Relaxed surfaces of Co25Al4 (I-43m)

Miller indices refer to the conventional cell with roughly a = 8.6 Å. A slab's termination, or an adsorbate's site, needn't be the most stable one. Unless it was free, the lattice is the bulk crystal's, which may come from another functional.

A (100) slab (12 Al and 75 Co atoms, net moment 131.3 μB), relaxed in r2SCAN:
87
Lattice="8.6536 0 0 0 8.6536 0 0 0 26.4174" pbc="T T F"
Co 0.864 0.864 6.999
Co 7.789 7.789 6.999
Al 2.799 2.799 7.458
Al 5.854 5.854 7.458
Co 3.138 0.337 7.803
Co 0.337 3.138 7.803
Co 8.317 5.516 7.803
Co 5.516 8.317 7.803
Co 5.106 1.916 8.106
Co 6.737 3.548 8.106
Co 1.916 5.106 8.106
Co 3.548 6.737 8.106
Co 7.46 1.193 8.289
Co 1.193 7.46 8.289
Co 4.327 4.327 8.925
Co 1.22 1.22 9.162
Co 7.433 7.433 9.162
Co 3.525 1.89 9.734
Co 1.89 3.525 9.734
Co 6.763 5.128 9.734
Co 5.128 6.763 9.734
Co 5.563 0.342 10.082
Co 8.312 3.091 10.082
Co 0.342 5.563 10.082
Co 3.091 8.312 10.082
Al 5.873 2.781 10.441
Al 2.781 5.873 10.441
Co 7.844 0.809 10.652
Co 0.809 7.844 10.652
Co 3.538 3.538 11.383
Co 5.116 5.116 11.383
Al 1.533 1.533 11.659
Al 7.121 7.121 11.659
Co 4.004 1.212 11.991
Co 1.212 4.004 11.991
Co 7.441 4.649 11.991
Co 4.649 7.441 11.991
Co 6.22 0.791 12.39
Co 7.862 2.433 12.39
Co 0.791 6.22 12.39
Co 2.433 7.862 12.39
Co 5.574 3.079 12.881
Co 3.079 5.574 12.881
Co 0 0 13.209
Co 3.079 3.079 13.536
Co 5.574 5.574 13.536
Co 2.433 0.791 14.028
Co 0.791 2.433 14.028
Co 7.862 6.22 14.028
Co 6.22 7.862 14.028
Co 4.649 1.212 14.427
Co 7.441 4.004 14.427
Co 1.212 4.649 14.427
Co 4.004 7.441 14.427
Al 7.121 1.533 14.759
Al 1.533 7.121 14.759
Co 5.116 3.538 15.034
Co 3.538 5.116 15.034
Co 0.809 0.809 15.765
Co 7.844 7.844 15.765
Al 2.781 2.781 15.976
Al 5.873 5.873 15.976
Co 3.091 0.342 16.335
Co 0.342 3.091 16.335
Co 8.312 5.563 16.335
Co 5.563 8.312 16.335
Co 5.128 1.89 16.684
Co 6.763 3.525 16.684
Co 1.89 5.128 16.684
Co 3.525 6.763 16.684
Co 7.433 1.22 17.256
Co 1.22 7.433 17.256
Co 4.327 4.327 17.492
Co 1.193 1.193 18.128
Co 7.46 7.46 18.128
Co 3.548 1.916 18.311
Co 1.916 3.548 18.311
Co 6.737 5.106 18.311
Co 5.106 6.737 18.311
Co 5.516 0.337 18.615
Co 8.317 3.138 18.615
Co 0.337 5.516 18.615
Co 3.138 8.317 18.615
Al 5.854 2.799 18.959
Al 2.799 5.854 18.959
Co 7.789 0.864 19.418
Co 0.864 7.789 19.418

A (110) slab (8 Al and 50 Co atoms, net moment 87.2 μB), relaxed in r2SCAN:
58
Lattice="7.4942 0 0 -2.4981 7.0656 0 0 0 24.9847" pbc="T T F"
Co 2.985 2.234 7.104
Co 1.111 3.559 7.104
Co 6.684 2.124 7.215
Co -0.226 7.01 7.215
Al 3.364 4.758 7.304
Co 4.925 0.338 7.439
Co -1.323 4.756 7.439
Co 4.794 6.779 7.814
Co 4.834 2.854 8.197
Co 1.08 5.508 8.197
Co 1.119 1.583 8.326
Al 3.438 1.002 9.388
Al -0.201 3.576 9.388
Co 4.841 4.871 9.427
Co 2.979 6.188 9.427
Co 6.284 1.28 9.485
Co 2.487 3.517 9.491
Co -0.888 6.351 9.485
Co 1.08 1.528 10.593
Co 4.824 2.852 10.576
Co 1.081 5.499 10.576
Co 4.797 6.784 11.155
Co 4.786 0.385 11.393
Co -1.232 4.641 11.393
Al 3.386 4.788 11.632
Co 2.991 2.188 11.732
Co 1.066 3.549 11.732
Co 6.57 2.116 11.867
Co -0.195 6.899 11.867
Co 4.801 3.366 13.118
Co 1.573 5.649 13.118
Co 6.062 0.016 13.252
Co -2.005 5.72 13.252
Al 0.888 1.255 13.353
Co 3.764 1.108 13.591
Co -0.21 3.918 13.591
Co 2.299 3.251 13.829
Co 6.077 1.966 14.408
Co 3.579 5.061 14.392
Co -0.172 6.385 14.408
Co 4.108 2.818 15.5
Co 1.288 4.812 15.5
Co 4.985 7.05 15.493
Al 4.795 0.043 15.597
Co 2.343 1.339 15.558
Co 0.481 2.655 15.558
Al -1.558 4.535 15.597
Co 3.617 5.116 16.659
Co 6.076 1.976 16.788
Co -0.163 6.387 16.788
Co 2.296 3.247 17.171
Co 3.673 1.223 17.546
Co -0.071 3.87 17.546
Al 0.866 1.225 17.68
Co 4.77 3.477 17.77
Co 1.688 5.657 17.77
Co 6.107 0.026 17.881
Co -2.011 5.767 17.881

A (211) slab (12 Al and 75 Co atoms, net moment 130.6 μB), relaxed in r2SCAN with the first 29 atoms held:
87
Lattice="7.4942 0 0 0 12.238 0 0 0 24.0011" pbc="T T F"
Al 0.89 6.119 10.543
Co 1.27 1.961 10.661
Co 1.27 10.277 10.661
Al 5.887 2.181 10.788
Co 3.768 6.119 10.798
Al 5.887 10.057 10.788
Co 7.339 0 10.879
Co 6.077 4.986 11.057
Co 6.077 7.252 11.057
Co 3.579 1.169 11.512
Co 3.579 11.069 11.512
Co 4.104 3.696 11.663
Co 0.492 3.816 11.732
Co 0.492 8.422 11.732
Co 4.104 8.542 11.663
Co 5.488 0 12.187
Co 1.606 0 12.326
Co 2.343 4.95 12.386
Co 2.343 7.288 12.386
Co 7.306 1.736 12.795
Co 7.306 10.502 12.795
Co 2.309 2.423 12.931
Co 2.309 9.815 12.931
Co 6.077 3.816 13.082
Co 0 6.119 13.061
Al 4.823 6.119 13.061
Co 6.077 8.422 13.082
Co 4.807 1.961 13.458
Co 4.807 10.277 13.458
Al 5.771 0 7.208
Co 1.24 0 7.34
Al 3.444 3.838 7.338
Co 6.246 4.307 7.329
Co 4.775 6.119 7.341
Co 6.246 7.931 7.329
Al 3.444 8.4 7.338
Co 3.499 1.151 7.489
Co 3.499 11.087 7.489
Co 1.087 4.896 7.938
Co 1.087 7.342 7.938
Co 5.426 2.301 8.144
Co 5.426 9.937 8.144
Co 1.607 2.405 8.191
Co 1.607 9.833 8.191
Co 2.948 6.119 8.609
Co 7.296 1.177 8.822
Co 6.621 6.119 8.766
Co 7.296 11.061 8.822
Co 4.799 4.414 9.288
Co 4.799 7.824 9.288
Co 7.312 3.675 9.373
Co 7.312 8.563 9.373
Al 2.315 0 9.508
Co 4.96 0 9.613
Co 3.594 2.291 9.56
Co 3.594 9.947 9.56
Co 2.309 4.157 9.917
Co 2.309 8.081 9.917
Al 3.405 0 14.005
Co 3.762 4.162 14.2
Co 3.762 8.076 14.2
Co 6.275 0 14.3
Al 0.916 3.939 14.342
Al 0.916 8.299 14.342
Co 2.356 6.119 14.438
Co 1.057 1.141 14.588
Co 1.057 11.097 14.588
Co 6.105 4.957 15.026
Co 6.105 7.281 15.026
Co 2.957 2.314 15.346
Co 6.587 2.369 15.253
Co 2.957 9.924 15.346
Co 6.587 9.869 15.253
Co 4.22 6.119 15.835
Co 4.782 1.147 15.936
Co 0.531 6.119 15.858
Co 4.782 11.091 15.936
Co 2.517 0 16.284
Co 4.745 3.578 16.322
Co 2.405 4.541 16.322
Co 2.405 7.697 16.322
Co 4.745 8.66 16.322
Al 7.241 0 16.529
Co 1.096 2.272 16.611
Co 1.096 9.966 16.611
Co 7.256 4.113 16.767
Co 7.256 8.125 16.767
